Relaxed structures: Pm-3m CuAu3(100) on Fm-3m NbN(100)

5 cells of CuAu3(100) on 8 of NbN(100), with [02-1] along [001]; the film is strained by −1.5% and −1.5% in the plane and +2.4% along its normal. The learned potential PET-MAD placed the film on the substrate, for up to three pairs of terminations. DFT then relaxed up to 6 Å on each side of the interface, with the rest of the substrate held and the rest of the film rigid, and the same atoms of each slab alone.

The interface (45 Au, 15 Cu, 48 N and 48 Nb atoms), relaxed in r2SCAN+rVV10:
156
Lattice="6.2286 6.2286 0 -6.2286 6.2286 0 0 0 38.4" pbc="T T F"
N -3.106 3.116 7.29
N 0.008 3.116 7.29
N -6.221 6.23 7.29
N -3.106 6.23 7.29
N 0.008 6.23 7.29
N 3.122 6.23 7.29
N -3.106 9.345 7.29
N 0.008 9.345 7.29
Nb -1.551 1.558 7.565
Nb -4.666 4.672 7.565
Nb -1.551 4.672 7.565
Nb 1.563 4.672 7.565
Nb -4.666 7.786 7.565
Nb -1.551 7.786 7.565
Nb 1.563 7.786 7.565
Nb -1.551 10.9 7.565
Nb 0.001 0.001 9.488
Nb -3.113 3.116 9.488
Nb 0.001 3.116 9.488
Nb 3.115 3.116 9.488
Nb -3.113 6.23 9.488
Nb 0.001 6.23 9.488
Nb 3.115 6.23 9.488
Nb 0.001 9.344 9.488
N -1.556 1.559 9.675
N 1.558 1.559 9.675
N -4.67 4.673 9.675
N -1.556 4.673 9.675
N 1.558 4.673 9.675
N 4.673 4.673 9.675
N -1.556 7.788 9.675
N 1.558 7.788 9.675
N 0 0 11.841
Nb -1.557 1.557 11.841
Nb 1.557 1.557 11.841
N -3.114 3.114 11.841
N 0 3.114 11.841
N 3.114 3.114 11.841
Nb -4.671 4.671 11.841
Nb -1.557 4.671 11.841
Nb 1.557 4.671 11.841
Nb 4.671 4.671 11.841
N -3.114 6.229 11.841
N 0 6.229 11.841
N 3.114 6.229 11.841
Nb -1.557 7.786 11.841
Nb 1.557 7.786 11.841
N 0 9.343 11.841
N 1.737 7.782 13.941
N -1.354 10.914 13.943
N 1.56 1.774 13.957
Nb -2.912 3.128 14.002
Nb -0.198 3.137 14.008
Nb 3.108 3.336 13.989
Nb 3.122 6.036 14.003
Nb -6.019 6.259 14.024
Nb -3.304 6.251 14
Nb -0.017 6.388 14.009
N 4.673 7.602 13.959
N -1.742 7.814 13.974
Nb 0.012 9.175 14.037
N 1.384 4.696 14.087
N -1.576 4.843 14.122
N 1.558 10.758 14.089
Nb -1.576 1.7 16.118
Nb 4.529 4.663 16.081
Nb -4.699 7.655 16.103
Nb -1.458 7.832 16.138
Nb 1.425 7.796 16.09
N 0.089 3.119 16.231
N -3.023 6.244 16.229
N -0.019 6.164 16.243
N 6.08 6.236 16.183
N 3.106 6.345 16.189
N -3.16 9.246 16.189
N 2.992 9.366 16.202
Nb 1.627 4.684 16.338
N -0.025 9.44 16.283
Nb -1.571 4.61 16.406
Nb -4.713 4.767 16.358
N 4.642 4.697 18.244
N -4.658 7.796 18.221
N 1.538 7.825 18.195
Nb 0.015 0.019 18.333
N -1.501 7.803 18.276
N 4.609 7.797 18.256
Nb -3.055 9.343 18.344
Nb -3.037 3.162 18.355
Nb 0.001 3.208 18.374
Nb 2.965 6.096 18.355
Nb -3.206 6.157 18.392
Nb 0.006 6.223 18.397
Nb 0.124 9.491 18.471
N 1.533 4.573 18.582
N -4.645 4.712 18.659
N -1.556 4.713 18.786
Cu -1.509 4.551 20.817
Au -1.364 10.742 20.847
Au 0.043 1.936 20.877
Au 1.24 6.181 20.938
Au -2.931 7.24 20.918
Cu 2.359 3.472 21.032
Cu -5.162 5.653 20.974
Cu 3.78 6.995 20.96
Cu -0.308 8.327 20.995
Au 2.26 9.198 20.967
Au 0.437 3.977 22.824
Au -2.011 2.699 22.938
Au -3.277 5.183 22.862
Au -0.812 6.43 22.862
Au 2.958 5.204 23.011
Au 5.46 6.427 23.016
Au 0.47 10.165 23.029
Au -2.034 8.93 23.067
Au -4.536 7.706 23.196
Au 1.693 7.681 23.292
Cu -1.409 4.569 24.976
Au -0.227 2.125 25.091
Cu 2.328 3.314 25.102
Au 1.034 5.704 25.088
Cu -5.145 5.831 25.094
Au -2.593 7 25.084
Cu 3.585 7.069 25.111
Cu -0.181 8.306 25.126
Au 2.363 9.652 25.102
Au -1.412 10.812 25.096
Au -2.035 2.702 27.157
Au 0.456 3.947 27.156
Au -3.282 5.192 27.156
Au 2.947 5.193 27.157
Au -0.79 6.439 27.157
Au 5.438 6.438 27.156
Au -4.527 7.685 27.157
Au 1.701 7.684 27.156
Au -2.036 8.93 27.156
Au 0.456 10.176 27.157
Au -0.166 2.078 29.187
Cu 2.325 3.326 29.226
Cu -1.412 4.571 29.226
Cu -5.149 5.817 29.226
Au 1.08 5.815 29.187
Au -2.657 7.061 29.187
Cu 3.571 7.063 29.226
Cu -0.167 8.309 29.226
Au 2.325 9.552 29.187
Au -1.412 10.798 29.187
Au -2.033 2.699 31.217
Au 0.458 3.944 31.218
Au -3.279 5.19 31.218
Au 2.95 5.19 31.217
Au -0.787 6.436 31.217
Au 5.441 6.435 31.218
Au -4.525 7.681 31.217
Au 1.704 7.681 31.218
Au -2.033 8.927 31.218
Au 0.458 10.173 31.217

The strained slab of Pm-3m CuAu3(100) alone (45 Au and 15 Cu atoms), relaxed in r2SCAN+rVV10:
60
Lattice="6.2286 6.2286 0 -6.2286 6.2286 0 0 0 24" pbc="T T F"
Au -0.076 2.045 6.88
Au 1.17 5.782 6.88
Au -2.567 7.028 6.88
Au 2.416 9.519 6.88
Au -1.321 10.765 6.88
Cu 2.416 3.291 7.069
Cu -1.321 4.537 7.069
Cu -5.058 5.782 7.069
Cu 3.662 7.028 7.069
Cu -0.075 8.274 7.069
Au -1.944 2.668 8.957
Au 0.547 3.913 8.958
Au -3.19 5.159 8.958
Au 3.038 5.159 8.957
Au -0.699 6.405 8.957
Au 5.53 6.405 8.958
Au -4.436 7.651 8.957
Au 1.793 7.651 8.958
Au -1.944 8.896 8.958
Au 0.547 10.142 8.957
Au -0.076 2.045 11.025
Cu 2.415 3.291 10.997
Cu -1.322 4.537 10.997
Cu -5.059 5.783 10.997
Au 1.17 5.782 11.025
Au -2.567 7.028 11.025
Cu 3.661 7.028 10.997
Cu -0.076 8.274 10.997
Au 2.416 9.519 11.025
Au -1.322 10.765 11.025
Au -1.944 2.668 13.074
Au 0.548 3.913 13.074
Au -3.19 5.159 13.074
Au 3.039 5.16 13.074
Au -0.698 6.405 13.074
Au 5.53 6.405 13.074
Au -4.435 7.651 13.074
Au 1.793 7.65 13.074
Au -1.944 8.896 13.074
Au 0.548 10.143 13.074
Au -0.074 2.045 15.105
Cu 2.417 3.292 15.144
Cu -1.32 4.538 15.144
Cu -5.058 5.784 15.144
Au 1.172 5.782 15.105
Au -2.565 7.027 15.105
Cu 3.662 7.029 15.144
Cu -0.075 8.275 15.144
Au 2.417 9.519 15.105
Au -1.32 10.764 15.105
Au -1.941 2.665 17.135
Au 0.55 3.91 17.136
Au -3.187 5.156 17.136
Au 3.042 5.156 17.135
Au -0.696 6.402 17.135
Au 5.533 6.402 17.136
Au -4.433 7.648 17.135
Au 1.796 7.648 17.136
Au -1.941 8.893 17.136
Au 0.55 10.139 17.135

The interface (45 Au, 15 Cu, 48 N and 48 Nb atoms), relaxed in r2SCAN+rVV10:
156
Lattice="6.2286 6.2286 0 -6.2286 6.2286 0 0 0 38.4" pbc="T T F"
N -3.106 3.116 7.171
N 0.008 3.116 7.171
N -6.221 6.23 7.171
N -3.106 6.23 7.171
N 0.008 6.23 7.171
N 3.122 6.23 7.171
N -3.106 9.345 7.171
N 0.008 9.345 7.171
Nb -1.551 1.558 7.446
Nb -4.666 4.672 7.446
Nb -1.551 4.672 7.446
Nb 1.563 4.672 7.446
Nb -4.666 7.786 7.446
Nb -1.551 7.786 7.446
Nb 1.563 7.786 7.446
Nb -1.551 10.9 7.446
Nb 0.001 0.001 9.369
Nb -3.113 3.116 9.369
Nb 0.001 3.116 9.369
Nb 3.115 3.116 9.369
Nb -3.113 6.23 9.369
Nb 0.001 6.23 9.369
Nb 3.115 6.23 9.369
Nb 0.001 9.344 9.369
N -1.556 1.559 9.557
N 1.558 1.559 9.557
N -4.67 4.673 9.557
N -1.556 4.673 9.557
N 1.558 4.673 9.557
N 4.673 4.673 9.557
N -1.556 7.788 9.557
N 1.558 7.788 9.557
N 0 0 11.722
Nb -1.557 1.557 11.722
Nb 1.557 1.557 11.722
N -3.114 3.114 11.722
N 0 3.114 11.722
N 3.114 3.114 11.722
Nb -4.671 4.671 11.722
Nb -1.557 4.671 11.722
Nb 1.557 4.671 11.722
Nb 4.671 4.671 11.722
N -3.114 6.229 11.722
N 0 6.229 11.722
N 3.114 6.229 11.722
Nb -1.557 7.786 11.722
Nb 1.557 7.786 11.722
N 0 9.343 11.722
N -1.337 1.561 13.849
N -1.525 4.488 13.847
N 1.564 4.882 13.846
Nb 0.23 3.105 13.867
Nb 2.921 3.133 13.921
N -4.485 4.67 13.905
N 4.505 4.669 13.866
Nb -2.926 6.225 13.882
Nb -0.171 6.235 13.946
Nb 3.163 6.41 13.883
N 1.424 7.789 13.916
N -1.552 7.969 13.851
Nb 3.153 9.162 13.932
Nb 0.016 9.536 13.855
Nb 0.015 12.278 13.926
N -4.638 7.611 13.955
Nb 1.524 4.603 16.027
Nb -1.494 4.792 16.022
Nb -1.522 7.664 16.025
Nb 4.54 7.783 15.999
Nb -1.389 10.915 16.045
N 0.003 0.149 16.128
N -0.091 3.091 16.071
N -3.104 3.248 16.077
N 3.131 6.103 16.081
N -3.179 6.204 16.099
N 0.005 9.235 16.071
N -2.997 9.369 16.072
Nb 1.43 10.916 16.114
Nb 1.592 1.635 16.185
N 0.092 6.242 16.2
Nb 1.652 7.784 16.152
N -1.521 4.735 18.121
N -1.552 10.881 18.14
N -1.547 1.574 18.167
Nb 3.035 3.044 18.204
Nb 0.104 3.071 18.216
N 1.521 4.678 18.194
Nb 3.052 6.33 18.238
N -1.475 7.733 18.187
Nb 0.109 9.245 18.245
Nb 3.023 9.266 18.204
N -4.645 4.657 18.318
Nb -3.11 6.329 18.251
N 1.488 7.67 18.341
Nb 0.045 12.359 18.261
N -4.7 7.732 18.434
Nb -0.019 6.148 18.819
Au -0.497 4.194 20.901
Au 1.967 5.575 20.94
Au -1.86 6.67 20.94
Au 4.453 6.757 20.901
Au -0.577 10.505 20.918
Au 0.704 1.73 21.021
Au -4.313 5.47 21.004
Au 0.592 8.029 21.004
Au 3.173 9.219 21.01
Au -3.05 9.253 21.01
Au -1.179 2.408 23.048
Cu 1.321 3.635 23.049
Au 3.797 4.899 23.041
Au 0.055 6.09 23.027
Cu 2.549 7.364 23.047
Cu 0.061 12.351 23.002
Cu -2.42 4.866 23.058
Au -3.624 7.363 23.061
Cu -1.18 8.608 23.064
Au 1.298 9.841 23.064
Au 0.701 1.751 25.102
Au -0.546 4.251 25.119
Au -4.3 5.493 25.11
Au 1.94 5.502 25.11
Au -1.794 6.742 25.122
Au 4.442 6.752 25.104
Au 0.694 7.987 25.115
Au -3.045 9.24 25.124
Au 3.188 9.236 25.124
Au -0.561 10.491 25.104
Au -1.172 2.384 27.172
Cu 1.316 3.632 27.188
Cu -2.421 4.877 27.188
Au 3.811 4.876 27.172
Au 0.074 6.122 27.172
Au -3.664 7.367 27.172
Cu 2.562 7.369 27.188
Cu -1.175 8.614 27.188
Au 1.319 9.859 27.172
Cu 0.07 12.352 27.188
Au 0.699 1.76 29.237
Au -0.548 4.252 29.238
Au -4.285 5.498 29.238
Au 1.944 5.498 29.237
Au -1.793 6.743 29.237
Au 4.435 6.743 29.238
Au 0.698 7.989 29.238
Au -3.04 9.235 29.238
Au 3.19 9.235 29.237
Au -0.547 10.48 29.237
Cu 1.322 3.631 31.126
Cu -2.415 4.876 31.126
Cu 2.568 7.368 31.126
Cu -1.169 8.614 31.126
Cu 0.077 12.351 31.126
Au -1.171 2.383 31.347
Au 3.812 4.874 31.347
Au 0.075 6.12 31.347
Au -3.662 7.366 31.347
Au 1.321 9.857 31.347

The strained slab of Pm-3m CuAu3(100) alone (45 Au and 15 Cu atoms), relaxed in r2SCAN+rVV10:
60
Lattice="6.2286 6.2286 0 -6.2286 6.2286 0 0 0 24" pbc="T T F"
Au 0.685 1.98 6.854
Au -3.052 3.225 6.854
Au 3.177 3.225 6.854
Au -0.56 4.471 6.854
Au -4.298 5.717 6.854
Au 1.931 5.717 6.854
Au -1.806 6.963 6.854
Au 4.422 6.963 6.854
Au 0.685 8.208 6.854
Au -0.56 10.7 6.854
Cu 0.062 0.112 8.815
Cu 1.308 3.849 8.815
Cu -2.429 5.095 8.815
Cu 2.554 7.586 8.815
Cu -1.184 8.832 8.815
Au -1.184 2.603 8.867
Au 3.799 5.094 8.867
Au 0.062 6.34 8.867
Au -3.675 7.586 8.867
Au 1.308 10.077 8.867
Au 0.685 1.981 10.91
Au -3.052 3.226 10.91
Au 3.176 3.226 10.91
Au -0.561 4.472 10.91
Au -4.298 5.718 10.91
Au 1.931 5.718 10.91
Au -1.807 6.963 10.91
Au 4.422 6.964 10.91
Au 0.684 8.209 10.91
Au -0.561 10.701 10.91
Cu 0.06 0.114 12.977
Au -1.183 2.604 12.961
Cu 1.305 3.851 12.977
Cu -2.432 5.096 12.977
Au 3.8 5.095 12.961
Au 0.063 6.341 12.961
Au -3.674 7.587 12.961
Cu 2.551 7.588 12.977
Cu -1.186 8.834 12.977
Au 1.309 10.078 12.961
Au 0.688 1.98 15.026
Au -3.049 3.225 15.026
Au 3.178 3.225 15.026
Au -0.559 4.471 15.026
Au -4.296 5.717 15.026
Au 1.934 5.717 15.026
Au -1.803 6.963 15.026
Au 4.424 6.963 15.026
Au 0.687 8.208 15.026
Au -0.558 10.7 15.026
Cu 0.066 0.113 16.915
Cu 1.312 3.85 16.915
Cu -2.425 5.096 16.915
Cu 2.557 7.587 16.915
Cu -1.18 8.833 16.915
Au -1.181 2.602 17.135
Au 3.802 5.094 17.135
Au 0.065 6.339 17.135
Au -3.673 7.585 17.135
Au 1.31 10.076 17.135
